Relaxed surfaces of Cu2SnBeS4 (I-4)

Miller indices refer to the conventional cell with roughly a = 5.3 Å, c = 10.4 Å. A slab's termination, or an adsorbate's site, needn't be the most stable one. Unless it was free, the lattice is the bulk crystal's, which may come from another functional.

A (100) slab (4 Be, 8 Cu, 16 S and 4 Sn atoms), relaxed in r2SCAN+rVV10:
32
Lattice="5.2858 0 0 0 10.3981 0 0 0 24.8254" pbc="T T F"
S 4.835 6.978 7.089
S 1.084 8.444 7.195
Sn 0.716 4.958 8.193
Cu 0.364 9.916 8.67
Be 2.304 7.923 8.761
Cu 2.395 3.021 9.072
S 3.816 9.04 9.608
S 1.075 1.384 9.685
S 4.192 3.981 9.801
S 1.467 6.563 9.946
Be 5.232 2.665 11.021
Cu 5.2 7.847 11.028
Sn 2.579 0.063 11.138
Cu 2.778 5.158 11.127
S 1.354 3.77 12.274
S 4.087 1.49 12.354
S 3.841 6.689 12.471
S 1.289 8.969 12.552
Sn 0.064 5.263 13.688
Cu 5.15 10.357 13.698
Cu 2.729 2.648 13.797
Be 2.697 7.864 13.804
S 1.176 1.364 14.88
S 3.737 9.18 15.025
S 1.568 6.583 15.14
S 4.113 3.841 15.218
Cu 0.248 8.22 15.754
Be 0.339 2.724 16.064
Cu 2.279 4.717 16.155
Sn 1.927 10.157 16.633
S 1.559 3.245 17.631
S 3.093 1.779 17.737

A (100) slab (6 Be, 12 Cu, 24 S and 6 Sn atoms), relaxed in r2SCAN+rVV10 with the first 20 atoms held:
48
Lattice="5.2858 0 0 0 10.3981 0 0 0 30.1112" pbc="T T F"
S 1.308 3.775 12.273
S 4.104 1.424 12.4
S 3.824 6.623 12.426
S 1.334 8.974 12.553
Cu 0 0 13.734
Cu 2.643 2.6 13.734
Sn 0 5.199 13.734
Be 2.643 7.799 13.734
S 3.951 8.974 14.916
S 1.462 6.623 15.043
S 1.181 1.424 15.069
S 3.977 3.775 15.196
Sn 2.643 0 16.377
Be 0 2.6 16.377
Cu 2.643 5.199 16.377
Cu 0 7.799 16.377
S 1.308 3.775 17.558
S 4.104 1.424 17.685
S 3.824 6.623 17.712
S 1.334 8.974 17.839
S 4.837 6.956 7.077
S 1.093 8.415 7.185
Sn 0.706 4.933 8.198
Be 2.317 7.889 8.748
Cu 0.386 9.888 8.668
Cu 2.374 2.998 9.074
S 3.841 8.994 9.597
S 1.079 1.35 9.709
S 4.187 3.921 9.8
S 1.464 6.545 9.937
Sn 2.621 0.033 11.113
Be 5.226 2.631 11.057
Cu 2.754 5.096 11.091
Cu 5.218 7.819 11.06
Sn 0.022 5.232 18.999
Cu 5.175 10.295 19.02
Cu 2.71 2.62 19.051
Be 2.702 7.83 19.054
S 1.179 1.346 20.174
S 3.742 9.12 20.311
S 1.564 6.549 20.402
S 4.088 3.795 20.514
Cu 0.269 8.197 21.037
Be 0.326 2.69 21.364
Cu 2.257 4.689 21.444
Sn 1.937 10.132 21.913
S 1.55 3.216 22.926
S 3.092 1.757 23.034
